Relaxed structures from a DFT study of these cases:
- a 2-atom Rh cluster on Ru(0001), with a quarter layer of O in hcp hollows (2×2)
- a single Rh adatom on Ru(0001), with a quarter layer of O in hcp hollows (2×2)
- a 3-atom Rh cluster on Ru(0001), with a quarter layer of O in hcp hollows (2×2)
- a 4-atom Rh cluster on Ru(0001), with a quarter layer of O in hcp hollows (2×2)
- a 5-atom Rh cluster on Ru(0001), with a quarter layer of O in hcp hollows (2×2)
- a 6-atom Rh cluster on Ru(0001), with a quarter layer of O in hcp hollows (2×2)

They can include metastable forms and reference structures, such as a clean host or a free molecule. Learned potentials proposed many of the starting structures, and made any amorphous part.

A slab (O4RhRu64, net moment 3.6 μB), relaxed in r2SCAN+rVV10 with the first 32 atoms held:
69
Lattice="10.788 0 0 -5.394 9.3427 0 0 0 26" pbc="T T F"
Ru -0.004 1.56 2
Ru 2.693 1.56 2
Ru 5.39 1.56 2
Ru 8.087 1.56 2
Ru -1.353 3.896 2
Ru 1.344 3.896 2
Ru 4.041 3.896 2
Ru 6.738 3.896 2
Ru -2.701 6.231 2
Ru -0.004 6.231 2
Ru 2.693 6.231 2
Ru 5.39 6.231 2
Ru -4.05 8.567 2
Ru -1.353 8.567 2
Ru 1.344 8.567 2
Ru 4.041 8.567 2
Ru 1.344 0.781 4.126
Ru 4.041 0.781 4.126
Ru 6.738 0.781 4.126
Ru 9.435 0.781 4.126
Ru -0.004 3.117 4.126
Ru 2.693 3.117 4.126
Ru 5.39 3.117 4.126
Ru 8.087 3.117 4.126
Ru -1.353 5.453 4.126
Ru 1.344 5.453 4.126
Ru 4.041 5.453 4.126
Ru 6.738 5.453 4.126
Ru -2.701 7.788 4.126
Ru -0.004 7.788 4.126
Ru 2.693 7.788 4.126
Ru 5.39 7.788 4.126
Ru -0.004 1.56 6.214
Ru 5.389 1.562 6.219
Ru -2.703 6.23 6.219
Ru 2.697 6.229 6.222
Ru 2.691 1.535 6.266
Ru 8.089 1.537 6.266
Ru -1.332 3.905 6.266
Ru 1.323 3.908 6.271
Ru 4.061 3.906 6.271
Ru 6.715 3.909 6.271
Ru 0.002 6.208 6.274
Ru 5.39 6.209 6.271
Ru -4.03 8.581 6.266
Ru -1.374 8.579 6.266
Ru 1.368 8.573 6.274
Ru 4.02 8.579 6.271
Ru 2.709 3.114 8.274
Ru 8.112 3.103 8.323
Ru -0.004 7.788 8.273
Ru 5.401 7.775 8.274
Ru 1.418 0.739 8.36
Ru 3.951 0.727 8.358
Ru 6.815 0.718 8.375
Ru 9.353 0.738 8.368
Ru -0.007 3.21 8.368
Ru 5.359 3.152 8.405
Ru -1.259 5.417 8.375
Ru 1.276 5.396 8.369
Ru 4.118 5.408 8.371
Ru 6.693 5.461 8.405
Ru -2.699 7.893 8.358
Ru 2.708 7.876 8.369
O 5.354 1.464 9.528
O -0.005 1.56 9.499
O 2.697 6.229 9.501
O -2.636 6.31 9.528
Rh 6.877 3.815 10.279

A slab (O4RhRu64, net moment 2.6 μB), relaxed in r2SCAN+rVV10 with the first 32 atoms held:
69
Lattice="10.788 0 0 -5.394 9.3427 0 0 0 26" pbc="T T F"
Ru -0.004 1.56 2
Ru 2.693 1.56 2
Ru 5.39 1.56 2
Ru 8.087 1.56 2
Ru -1.353 3.896 2
Ru 1.344 3.896 2
Ru 4.041 3.896 2
Ru 6.738 3.896 2
Ru -2.701 6.231 2
Ru -0.004 6.231 2
Ru 2.693 6.231 2
Ru 5.39 6.231 2
Ru -4.05 8.567 2
Ru -1.353 8.567 2
Ru 1.344 8.567 2
Ru 4.041 8.567 2
Ru 1.344 0.781 4.126
Ru 4.041 0.781 4.126
Ru 6.738 0.781 4.126
Ru 9.435 0.781 4.126
Ru -0.004 3.117 4.126
Ru 2.693 3.117 4.126
Ru 5.39 3.117 4.126
Ru 8.087 3.117 4.126
Ru -1.353 5.453 4.126
Ru 1.344 5.453 4.126
Ru 4.041 5.453 4.126
Ru 6.738 5.453 4.126
Ru -2.701 7.788 4.126
Ru -0.004 7.788 4.126
Ru 2.693 7.788 4.126
Ru 5.39 7.788 4.126
Ru -0.004 1.547 6.205
Ru 5.39 1.56 6.213
Ru -2.712 6.237 6.206
Ru 2.704 6.237 6.205
Ru 2.692 1.534 6.278
Ru 8.089 1.534 6.277
Ru -1.332 3.907 6.263
Ru 1.323 3.908 6.262
Ru 4.064 3.909 6.278
Ru 6.716 3.91 6.277
Ru -0.004 6.207 6.264
Ru 5.39 6.202 6.271
Ru -4.024 8.581 6.271
Ru -1.376 8.579 6.277
Ru 1.368 8.578 6.278
Ru 4.016 8.582 6.27
Ru 2.688 3.12 8.285
Ru 8.091 3.119 8.284
Ru -0.004 7.783 8.284
Ru 5.39 7.788 8.27
Ru 1.423 0.737 8.369
Ru 3.96 0.734 8.371
Ru 6.82 0.734 8.371
Ru 9.357 0.737 8.369
Ru -0.004 3.195 8.389
Ru 5.39 3.211 8.371
Ru -1.284 5.413 8.389
Ru 1.277 5.414 8.39
Ru 4.119 5.407 8.369
Ru 6.661 5.406 8.369
Ru -2.7 7.879 8.369
Ru 2.692 7.878 8.369
O -0.005 1.504 9.52
O 5.389 1.56 9.501
O -2.749 6.259 9.519
O 2.741 6.259 9.52
Rh 0.001 4.671 10.421

A slab (O4RhRu64), relaxed in RPBE with the first 32 atoms held:
69
Lattice="10.788 0 0 -5.394 9.3427 0 0 0 26" pbc="T T F"
Ru -0.004 1.56 2
Ru 2.693 1.56 2
Ru 5.39 1.56 2
Ru 8.087 1.56 2
Ru -1.353 3.896 2
Ru 1.344 3.896 2
Ru 4.041 3.896 2
Ru 6.738 3.896 2
Ru -2.701 6.231 2
Ru -0.004 6.231 2
Ru 2.693 6.231 2
Ru 5.39 6.231 2
Ru -4.05 8.567 2
Ru -1.353 8.567 2
Ru 1.344 8.567 2
Ru 4.041 8.567 2
Ru 1.344 0.781 4.126
Ru 4.041 0.781 4.126
Ru 6.738 0.781 4.126
Ru 9.435 0.781 4.126
Ru -0.004 3.117 4.126
Ru 2.693 3.117 4.126
Ru 5.39 3.117 4.126
Ru 8.087 3.117 4.126
Ru -1.353 5.453 4.126
Ru 1.344 5.453 4.126
Ru 4.041 5.453 4.126
Ru 6.738 5.453 4.126
Ru -2.701 7.788 4.126
Ru -0.004 7.788 4.126
Ru 2.693 7.788 4.126
Ru 5.39 7.788 4.126
Ru 2.691 1.54 6.315
Ru 8.089 1.541 6.318
Ru -0.003 1.559 6.255
Ru 5.389 1.564 6.262
Ru -1.335 3.902 6.318
Ru 1.326 3.906 6.323
Ru 4.061 3.904 6.324
Ru 6.721 3.906 6.327
Ru -2.705 6.229 6.262
Ru 0.001 6.21 6.326
Ru 2.697 6.229 6.263
Ru 5.392 6.21 6.324
Ru -4.033 8.579 6.315
Ru -1.37 8.577 6.318
Ru 1.366 8.573 6.326
Ru 4.023 8.577 6.323
Ru 2.708 3.113 8.365
Ru 8.105 3.107 8.418
Ru -0.003 7.788 8.363
Ru 5.401 7.777 8.365
Ru 1.409 0.744 8.456
Ru 3.959 0.731 8.452
Ru 6.807 0.723 8.472
Ru 9.361 0.744 8.464
Ru 5.362 3.15 8.519
Ru -0.008 3.2 8.464
Ru -1.268 5.422 8.472
Ru 1.284 5.402 8.468
Ru 4.105 5.416 8.47
Ru 6.696 5.46 8.519
Ru -2.699 7.885 8.452
Ru 2.707 7.866 8.468
O 5.346 1.456 9.68
O -0.003 1.559 9.651
O 2.692 6.231 9.659
O -2.633 6.32 9.681
Rh 6.888 3.809 10.441

A slab (O4RhRu64), relaxed in PBEsol with the first 32 atoms held:
69
Lattice="10.788 0 0 -5.394 9.3427 0 0 0 26" pbc="T T F"
Ru -0.004 1.56 2
Ru 2.693 1.56 2
Ru 5.39 1.56 2
Ru 8.087 1.56 2
Ru -1.353 3.896 2
Ru 1.344 3.896 2
Ru 4.041 3.896 2
Ru 6.738 3.896 2
Ru -2.701 6.231 2
Ru -0.004 6.231 2
Ru 2.693 6.231 2
Ru 5.39 6.231 2
Ru -4.05 8.567 2
Ru -1.353 8.567 2
Ru 1.344 8.567 2
Ru 4.041 8.567 2
Ru 1.344 0.781 4.126
Ru 4.041 0.781 4.126
Ru 6.738 0.781 4.126
Ru 9.435 0.781 4.126
Ru -0.004 3.117 4.126
Ru 2.693 3.117 4.126
Ru 5.39 3.117 4.126
Ru 8.087 3.117 4.126
Ru -1.353 5.453 4.126
Ru 1.344 5.453 4.126
Ru 4.041 5.453 4.126
Ru 6.738 5.453 4.126
Ru -2.701 7.788 4.126
Ru -0.004 7.788 4.126
Ru 2.693 7.788 4.126
Ru 5.39 7.788 4.126
Ru -0.004 1.559 6.21
Ru 5.389 1.562 6.215
Ru -2.704 6.23 6.215
Ru 2.696 6.229 6.218
Ru 2.69 1.538 6.256
Ru 8.09 1.539 6.256
Ru -1.333 3.903 6.256
Ru 1.325 3.907 6.261
Ru 4.059 3.906 6.262
Ru 6.718 3.908 6.262
Ru 0.001 6.209 6.265
Ru 5.39 6.211 6.262
Ru -4.032 8.58 6.256
Ru -1.372 8.578 6.257
Ru 1.366 8.573 6.265
Ru 4.021 8.578 6.261
Ru 1.413 0.742 8.345
Ru 3.955 0.73 8.343
Ru 2.708 3.114 8.263
Ru 8.113 3.102 8.311
Ru -0.005 7.789 8.263
Ru 5.4 7.776 8.263
Ru -2.7 7.889 8.343
Ru 6.81 0.721 8.359
Ru 9.357 0.741 8.351
Ru 5.357 3.15 8.39
Ru -0.008 3.205 8.351
Ru -1.265 5.42 8.359
Ru 1.279 5.398 8.354
Ru 4.111 5.412 8.357
Ru 6.694 5.465 8.39
Ru 2.707 7.872 8.354
O 5.354 1.466 9.509
O -0.005 1.56 9.479
O 2.694 6.231 9.484
O -2.638 6.309 9.509
Rh 6.879 3.814 10.25

A slab (O4Rh2Ru64, net moment 1.8 μB), relaxed in r2SCAN+rVV10 with the first 32 atoms held:
70
Lattice="10.788 0 0 -5.394 9.3427 0 0 0 26" pbc="T T F"
Ru -0.004 1.56 2
Ru 2.693 1.56 2
Ru 5.39 1.56 2
Ru 8.087 1.56 2
Ru -1.353 3.896 2
Ru 1.344 3.896 2
Ru 4.041 3.896 2
Ru 6.738 3.896 2
Ru -2.701 6.231 2
Ru -0.004 6.231 2
Ru 2.693 6.231 2
Ru 5.39 6.231 2
Ru -4.05 8.567 2
Ru -1.353 8.567 2
Ru 1.344 8.567 2
Ru 4.041 8.567 2
Ru 1.344 0.781 4.126
Ru 4.041 0.781 4.126
Ru 6.738 0.781 4.126
Ru 9.435 0.781 4.126
Ru -0.004 3.117 4.126
Ru 2.693 3.117 4.126
Ru 5.39 3.117 4.126
Ru 8.087 3.117 4.126
Ru -1.353 5.453 4.126
Ru 1.344 5.453 4.126
Ru 4.041 5.453 4.126
Ru 6.738 5.453 4.126
Ru -2.701 7.788 4.126
Ru -0.004 7.788 4.126
Ru 2.693 7.788 4.126
Ru 5.39 7.788 4.126
Ru 5.388 1.549 6.22
Ru 8.08 1.53 6.247
Ru -0.011 1.555 6.239
Ru -1.36 3.911 6.232
Ru 1.371 3.914 6.221
Ru -2.7 6.228 6.225
Ru 2.688 6.234 6.221
Ru 4.024 8.569 6.246
Ru 2.704 1.537 6.256
Ru 4.053 3.895 6.276
Ru 6.73 3.895 6.286
Ru -0.005 6.213 6.264
Ru 5.395 6.206 6.287
Ru -4.03 8.576 6.262
Ru -1.377 8.582 6.274
Ru 1.366 8.585 6.27
Ru 2.661 3.083 8.312
Ru 8.164 3.072 8.301
Ru -0.027 3.2 8.273
Ru -0.002 7.78 8.276
Ru 5.388 7.789 8.272
Ru 1.36 0.714 8.416
Ru 3.93 0.72 8.374
Ru 6.809 0.721 8.373
Ru 9.376 0.691 8.42
Ru 5.385 3.19 8.37
Ru -1.302 5.418 8.37
Ru 1.278 5.431 8.376
Ru 4.125 5.392 8.381
Ru 6.664 5.379 8.379
Ru -2.686 7.858 8.364
Ru 2.678 7.86 8.353
O 5.376 1.537 9.485
O -2.715 6.24 9.507
O 2.72 6.264 9.516
O -0.043 0.561 9.895
Rh 1.298 3.745 10.317
Rh -0.805 2.305 10.409

A slab (O4Rh2Ru64, net moment 1.3 μB), relaxed in r2SCAN+rVV10 with the first 32 atoms held:
70
Lattice="10.788 0 0 -5.394 9.3427 0 0 0 26" pbc="T T F"
Ru -0.004 1.56 2
Ru 2.693 1.56 2
Ru 5.39 1.56 2
Ru 8.087 1.56 2
Ru -1.353 3.896 2
Ru 1.344 3.896 2
Ru 4.041 3.896 2
Ru 6.738 3.896 2
Ru -2.701 6.231 2
Ru -0.004 6.231 2
Ru 2.693 6.231 2
Ru 5.39 6.231 2
Ru -4.05 8.567 2
Ru -1.353 8.567 2
Ru 1.344 8.567 2
Ru 4.041 8.567 2
Ru 1.344 0.781 4.126
Ru 4.041 0.781 4.126
Ru 6.738 0.781 4.126
Ru 9.435 0.781 4.126
Ru -0.004 3.117 4.126
Ru 2.693 3.117 4.126
Ru 5.39 3.117 4.126
Ru 8.087 3.117 4.126
Ru -1.353 5.453 4.126
Ru 1.344 5.453 4.126
Ru 4.041 5.453 4.126
Ru 6.738 5.453 4.126
Ru -2.701 7.788 4.126
Ru -0.004 7.788 4.126
Ru 2.693 7.788 4.126
Ru 5.39 7.788 4.126
Ru -0.001 1.565 6.226
Ru 5.387 1.56 6.211
Ru -2.704 6.233 6.224
Ru 2.689 6.232 6.212
Ru 2.695 1.536 6.272
Ru 8.093 1.539 6.268
Ru -1.334 3.904 6.268
Ru 1.325 3.911 6.271
Ru 4.061 3.908 6.259
Ru 6.716 3.904 6.258
Ru -0.005 6.206 6.266
Ru 5.384 6.208 6.259
Ru -4.035 8.582 6.269
Ru -1.375 8.581 6.265
Ru 1.367 8.581 6.27
Ru 4.027 8.584 6.267
Ru 2.699 3.121 8.276
Ru 8.096 3.133 8.27
Ru 4.117 5.407 8.35
Ru 6.625 5.388 8.342
Ru 0.033 7.811 8.338
Ru 5.408 7.787 8.271
Ru 6.834 0.745 8.369
Ru 9.363 0.741 8.369
Ru 1.43 0.753 8.377
Ru 3.99 0.755 8.388
Ru 0.013 3.212 8.377
Ru 5.387 3.211 8.35
Ru -1.337 5.401 8.417
Ru 1.295 5.425 8.388
Ru -2.741 7.834 8.416
Ru 2.708 7.896 8.37
O -0.005 1.563 9.503
O 5.441 1.617 9.515
O -2.854 6.147 9.546
O 2.763 6.253 9.516
Rh -0.053 6.307 10.359
Rh -1.314 8.488 10.358

A slab (O4Rh2Ru64), relaxed in r2SCAN+rVV10 with the first 32 atoms held:
70
Lattice="10.788 0 0 -5.394 9.3427 0 0 0 26" pbc="T T F"
Ru -0.004 1.56 2
Ru 2.693 1.56 2
Ru 5.39 1.56 2
Ru 8.087 1.56 2
Ru -1.353 3.896 2
Ru 1.344 3.896 2
Ru 4.041 3.896 2
Ru 6.738 3.896 2
Ru -2.701 6.231 2
Ru -0.004 6.231 2
Ru 2.693 6.231 2
Ru 5.39 6.231 2
Ru -4.05 8.567 2
Ru -1.353 8.567 2
Ru 1.344 8.567 2
Ru 4.041 8.567 2
Ru 1.344 0.781 4.126
Ru 4.041 0.781 4.126
Ru 6.738 0.781 4.126
Ru 9.435 0.781 4.126
Ru -0.004 3.117 4.126
Ru 2.693 3.117 4.126
Ru 5.39 3.117 4.126
Ru 8.087 3.117 4.126
Ru -1.353 5.453 4.126
Ru 1.344 5.453 4.126
Ru 4.041 5.453 4.126
Ru 6.738 5.453 4.126
Ru -2.701 7.788 4.126
Ru -0.004 7.788 4.126
Ru 2.693 7.788 4.126
Ru 5.39 7.788 4.126
Ru 0 1.562 6.211
Ru 5.387 1.561 6.216
Ru -2.7 6.232 6.217
Ru 2.692 6.229 6.216
Ru 2.699 1.538 6.263
Ru 8.085 1.539 6.263
Ru -1.341 3.91 6.265
Ru 1.329 3.913 6.263
Ru 4.063 3.908 6.273
Ru 6.727 3.906 6.279
Ru -0.008 6.209 6.267
Ru 5.393 6.217 6.28
Ru -4.032 8.57 6.265
Ru -1.374 8.575 6.266
Ru 1.354 8.572 6.269
Ru 4.022 8.576 6.263
Ru 2.695 3.118 8.269
Ru 8.101 3.09 8.325
Ru 0.009 7.796 8.278
Ru 5.374 7.813 8.325
Ru 1.452 0.735 8.355
Ru 3.961 0.728 8.357
Ru 6.757 0.739 8.392
Ru 9.438 0.783 8.396
Ru 0.009 3.233 8.355
Ru 5.396 3.211 8.38
Ru -1.28 5.404 8.364
Ru 1.258 5.41 8.357
Ru 4.126 5.411 8.38
Ru 6.661 5.408 8.376
Ru 2.664 7.824 8.392
Ru -2.707 7.875 8.364
O 0.144 1.646 9.514
O 5.303 1.577 9.531
O 2.663 6.147 9.532
O -2.698 6.233 9.502
Rh 8.064 1.467 10.362
Rh 3.95 8.592 10.361

A slab (O4Rh2Ru64), relaxed in r2SCAN+rVV10 with the first 32 atoms held:
70
Lattice="10.788 0 0 -5.394 9.3427 0 0 0 26" pbc="T T F"
Ru -0.004 1.56 2
Ru 2.693 1.56 2
Ru 5.39 1.56 2
Ru 8.087 1.56 2
Ru -1.353 3.896 2
Ru 1.344 3.896 2
Ru 4.041 3.896 2
Ru 6.738 3.896 2
Ru -2.701 6.231 2
Ru -0.004 6.231 2
Ru 2.693 6.231 2
Ru 5.39 6.231 2
Ru -4.05 8.567 2
Ru -1.353 8.567 2
Ru 1.344 8.567 2
Ru 4.041 8.567 2
Ru 1.344 0.781 4.126
Ru 4.041 0.781 4.126
Ru 6.738 0.781 4.126
Ru 9.435 0.781 4.126
Ru -0.004 3.117 4.126
Ru 2.693 3.117 4.126
Ru 5.39 3.117 4.126
Ru 8.087 3.117 4.126
Ru -1.353 5.453 4.126
Ru 1.344 5.453 4.126
Ru 4.041 5.453 4.126
Ru 6.738 5.453 4.126
Ru -2.701 7.788 4.126
Ru -0.004 7.788 4.126
Ru 2.693 7.788 4.126
Ru 5.39 7.788 4.126
Ru -0.001 1.563 6.221
Ru 5.393 1.558 6.224
Ru 1.294 3.925 6.231
Ru -2.704 6.232 6.229
Ru 2.692 6.227 6.221
Ru 2.701 1.525 6.255
Ru 8.087 1.536 6.262
Ru -1.336 3.904 6.272
Ru 4.076 3.906 6.255
Ru 6.724 3.907 6.262
Ru -0.003 6.213 6.272
Ru 5.396 6.204 6.272
Ru -4.023 8.575 6.272
Ru -1.37 8.573 6.262
Ru 1.365 8.578 6.262
Ru 4.023 8.578 6.262
Ru 2.703 3.111 8.249
Ru 8.091 3.11 8.275
Ru 0.004 7.788 8.275
Ru 5.395 7.785 8.27
Ru 1.419 0.72 8.383
Ru 3.971 0.738 8.411
Ru 6.833 0.727 8.366
Ru 9.347 0.726 8.352
Ru -0.006 3.165 8.405
Ru 5.392 3.2 8.411
Ru -1.264 5.402 8.378
Ru 1.303 5.43 8.405
Ru 4.132 5.418 8.383
Ru 6.668 5.399 8.371
Ru -2.69 7.876 8.371
Ru 2.697 7.892 8.353
O -0.055 1.462 9.521
O -2.693 6.226 9.497
O 2.752 6.325 9.521
O 5.434 1.535 9.602
Rh 1.48 3.816 10.349
Rh 3.678 2.548 10.383

A slab (O4Rh2Ru64), relaxed in RPBE with the first 32 atoms held:
70
Lattice="10.788 0 0 -5.394 9.3427 0 0 0 26" pbc="T T F"
Ru -0.004 1.56 2
Ru 2.693 1.56 2
Ru 5.39 1.56 2
Ru 8.087 1.56 2
Ru -1.353 3.896 2
Ru 1.344 3.896 2
Ru 4.041 3.896 2
Ru 6.738 3.896 2
Ru -2.701 6.231 2
Ru -0.004 6.231 2
Ru 2.693 6.231 2
Ru 5.39 6.231 2
Ru -4.05 8.567 2
Ru -1.353 8.567 2
Ru 1.344 8.567 2
Ru 4.041 8.567 2
Ru 1.344 0.781 4.126
Ru 4.041 0.781 4.126
Ru 6.738 0.781 4.126
Ru 9.435 0.781 4.126
Ru -0.004 3.117 4.126
Ru 2.693 3.117 4.126
Ru 5.39 3.117 4.126
Ru 8.087 3.117 4.126
Ru -1.353 5.453 4.126
Ru 1.344 5.453 4.126
Ru 4.041 5.453 4.126
Ru 6.738 5.453 4.126
Ru -2.701 7.788 4.126
Ru -0.004 7.788 4.126
Ru 2.693 7.788 4.126
Ru 5.39 7.788 4.126
Ru 2.697 1.538 6.325
Ru 8.094 1.541 6.319
Ru 0.004 1.563 6.266
Ru 5.391 1.558 6.253
Ru -1.335 3.902 6.323
Ru 1.328 3.909 6.325
Ru 4.059 3.905 6.304
Ru 6.722 3.902 6.305
Ru -2.698 6.232 6.267
Ru -0.004 6.213 6.322
Ru 2.693 6.231 6.253
Ru 5.388 6.213 6.305
Ru -4.034 8.577 6.323
Ru -1.369 8.575 6.322
Ru 1.36 8.575 6.324
Ru 4.028 8.582 6.32
Ru 2.703 3.122 8.364
Ru 8.094 3.131 8.359
Ru 5.39 3.201 8.44
Ru 4.117 5.409 8.441
Ru 6.636 5.393 8.43
Ru 0.024 7.804 8.448
Ru 5.406 7.789 8.359
Ru 6.831 0.746 8.466
Ru 9.376 0.746 8.466
Ru 1.422 0.756 8.477
Ru 3.999 0.76 8.488
Ru 0.014 3.194 8.476
Ru -1.335 5.4 8.528
Ru 1.305 5.425 8.488
Ru -2.737 7.827 8.528
Ru 2.709 7.883 8.465
O -0.004 1.558 9.663
O 5.448 1.625 9.664
O -2.865 6.135 9.694
O 2.78 6.246 9.664
Rh -0.036 6.29 10.519
Rh -1.318 8.51 10.519

A slab (O4Rh2Ru64), relaxed in PBEsol with the first 32 atoms held:
70
Lattice="10.788 0 0 -5.394 9.3427 0 0 0 26" pbc="T T F"
Ru -0.004 1.56 2
Ru 2.693 1.56 2
Ru 5.39 1.56 2
Ru 8.087 1.56 2
Ru -1.353 3.896 2
Ru 1.344 3.896 2
Ru 4.041 3.896 2
Ru 6.738 3.896 2
Ru -2.701 6.231 2
Ru -0.004 6.231 2
Ru 2.693 6.231 2
Ru 5.39 6.231 2
Ru -4.05 8.567 2
Ru -1.353 8.567 2
Ru 1.344 8.567 2
Ru 4.041 8.567 2
Ru 1.344 0.781 4.126
Ru 4.041 0.781 4.126
Ru 6.738 0.781 4.126
Ru 9.435 0.781 4.126
Ru -0.004 3.117 4.126
Ru 2.693 3.117 4.126
Ru 5.39 3.117 4.126
Ru 8.087 3.117 4.126
Ru -1.353 5.453 4.126
Ru 1.344 5.453 4.126
Ru 4.041 5.453 4.126
Ru 6.738 5.453 4.126
Ru -2.701 7.788 4.126
Ru -0.004 7.788 4.126
Ru 2.693 7.788 4.126
Ru 5.39 7.788 4.126
Ru 0.002 1.562 6.22
Ru 5.389 1.558 6.207
Ru 4.059 3.905 6.249
Ru 6.718 3.902 6.249
Ru -2.702 6.23 6.22
Ru 2.692 6.23 6.208
Ru 5.386 6.209 6.249
Ru 2.696 1.536 6.264
Ru 8.094 1.54 6.259
Ru -1.335 3.9 6.261
Ru 1.326 3.909 6.264
Ru -0.003 6.206 6.256
Ru -4.036 8.578 6.261
Ru -1.373 8.579 6.256
Ru 1.366 8.579 6.258
Ru 4.027 8.582 6.259
Ru 2.701 3.12 8.265
Ru 8.093 3.132 8.26
Ru 5.386 3.202 8.334
Ru 4.114 5.406 8.334
Ru 6.628 5.388 8.326
Ru 0.035 7.809 8.324
Ru 5.406 7.786 8.26
Ru 6.831 0.744 8.353
Ru 9.368 0.742 8.353
Ru 1.425 0.753 8.363
Ru 3.992 0.755 8.374
Ru 0.013 3.199 8.364
Ru -1.34 5.396 8.402
Ru 1.298 5.421 8.374
Ru -2.743 7.825 8.402
Ru 2.707 7.886 8.353
O -0.005 1.558 9.488
O 5.442 1.61 9.496
O -2.851 6.144 9.528
O 2.763 6.249 9.496
Rh -0.057 6.309 10.328
Rh -1.311 8.481 10.328

A slab (O4Rh3Ru64, net moment 3.5 μB), relaxed in r2SCAN+rVV10 with the first 32 atoms held:
71
Lattice="10.788 0 0 -5.394 9.3427 0 0 0 26" pbc="T T F"
Ru -0.004 1.56 2
Ru 2.693 1.56 2
Ru 5.39 1.56 2
Ru 8.087 1.56 2
Ru -1.353 3.896 2
Ru 1.344 3.896 2
Ru 4.041 3.896 2
Ru 6.738 3.896 2
Ru -2.701 6.231 2
Ru -0.004 6.231 2
Ru 2.693 6.231 2
Ru 5.39 6.231 2
Ru -4.05 8.567 2
Ru -1.353 8.567 2
Ru 1.344 8.567 2
Ru 4.041 8.567 2
Ru 1.344 0.781 4.126
Ru 4.041 0.781 4.126
Ru 6.738 0.781 4.126
Ru 9.435 0.781 4.126
Ru -0.004 3.117 4.126
Ru 2.693 3.117 4.126
Ru 5.39 3.117 4.126
Ru 8.087 3.117 4.126
Ru -1.353 5.453 4.126
Ru 1.344 5.453 4.126
Ru 4.041 5.453 4.126
Ru 6.738 5.453 4.126
Ru -2.701 7.788 4.126
Ru -0.004 7.788 4.126
Ru 2.693 7.788 4.126
Ru 5.39 7.788 4.126
Ru -0.003 1.56 6.219
Ru 5.388 1.56 6.219
Ru -2.701 6.231 6.217
Ru 2.693 6.229 6.219
Ru 2.693 1.538 6.261
Ru 8.087 1.547 6.264
Ru -1.339 3.909 6.265
Ru 1.325 3.907 6.261
Ru 4.061 3.906 6.261
Ru 6.725 3.909 6.265
Ru -0.009 6.213 6.266
Ru 5.394 6.213 6.266
Ru -4.032 8.572 6.265
Ru -1.371 8.572 6.266
Ru 1.356 8.573 6.264
Ru 4.03 8.573 6.264
Ru 2.693 3.117 8.262
Ru 8.087 3.094 8.308
Ru 0.016 7.8 8.308
Ru 5.37 7.8 8.308
Ru 1.439 0.727 8.36
Ru 3.946 0.727 8.36
Ru 6.744 0.778 8.414
Ru 9.429 0.778 8.414
Ru -0.004 3.226 8.36
Ru 5.389 3.226 8.36
Ru -1.28 5.41 8.365
Ru 1.25 5.397 8.36
Ru 4.136 5.397 8.36
Ru 6.665 5.411 8.365
Ru 2.693 7.795 8.414
Ru -2.701 7.873 8.365
O 0.135 1.64 9.526
O 5.251 1.64 9.526
O 2.693 6.07 9.526
O -2.701 6.231 9.505
Rh 8.087 1.503 10.431
Rh 1.393 8.595 10.431
Rh 3.993 8.595 10.431

A slab (O4Rh3Ru64, net moment 2.9 μB), relaxed in r2SCAN+rVV10 with the first 32 atoms held:
71
Lattice="10.788 0 0 -5.394 9.3427 0 0 0 26" pbc="T T F"
Ru -0.004 1.56 2
Ru 2.693 1.56 2
Ru 5.39 1.56 2
Ru 8.087 1.56 2
Ru -1.353 3.896 2
Ru 1.344 3.896 2
Ru 4.041 3.896 2
Ru 6.738 3.896 2
Ru -2.701 6.231 2
Ru -0.004 6.231 2
Ru 2.693 6.231 2
Ru 5.39 6.231 2
Ru -4.05 8.567 2
Ru -1.353 8.567 2
Ru 1.344 8.567 2
Ru 4.041 8.567 2
Ru 1.344 0.781 4.126
Ru 4.041 0.781 4.126
Ru 6.738 0.781 4.126
Ru 9.435 0.781 4.126
Ru -0.004 3.117 4.126
Ru 2.693 3.117 4.126
Ru 5.39 3.117 4.126
Ru 8.087 3.117 4.126
Ru -1.353 5.453 4.126
Ru 1.344 5.453 4.126
Ru 4.041 5.453 4.126
Ru 6.738 5.453 4.126
Ru -2.701 7.788 4.126
Ru -0.004 7.788 4.126
Ru 2.693 7.788 4.126
Ru 5.39 7.788 4.126
Ru -0.002 1.56 6.211
Ru 5.386 1.562 6.224
Ru -2.704 6.233 6.226
Ru 2.694 6.229 6.211
Ru 2.691 1.533 6.268
Ru 8.094 1.538 6.259
Ru -1.337 3.911 6.273
Ru 1.32 3.909 6.269
Ru 4.064 3.911 6.268
Ru 6.724 3.91 6.277
Ru -0.01 6.21 6.274
Ru 5.392 6.201 6.273
Ru -4.022 8.58 6.273
Ru -1.373 8.572 6.277
Ru 1.367 8.571 6.259
Ru 4.023 8.578 6.258
Ru 6.849 0.717 8.334
Ru 2.655 3.139 8.335
Ru 8.073 3.112 8.275
Ru -0.007 7.803 8.275
Ru 5.384 7.791 8.272
Ru 1.372 0.739 8.383
Ru 4.012 0.724 8.421
Ru 9.357 0.732 8.352
Ru -0.017 3.219 8.373
Ru 5.426 3.171 8.421
Ru -1.282 5.412 8.371
Ru 1.25 5.413 8.373
Ru 4.092 5.45 8.384
Ru 6.651 5.418 8.38
Ru -2.715 7.882 8.38
Ru 2.697 7.88 8.352
O 5.538 1.474 9.525
O -0.079 1.58 9.521
O -2.706 6.234 9.502
O 2.637 6.286 9.521
Rh 2.729 1.66 10.375
Rh 3.973 3.814 10.374
Rh 3.542 2.63 12.459
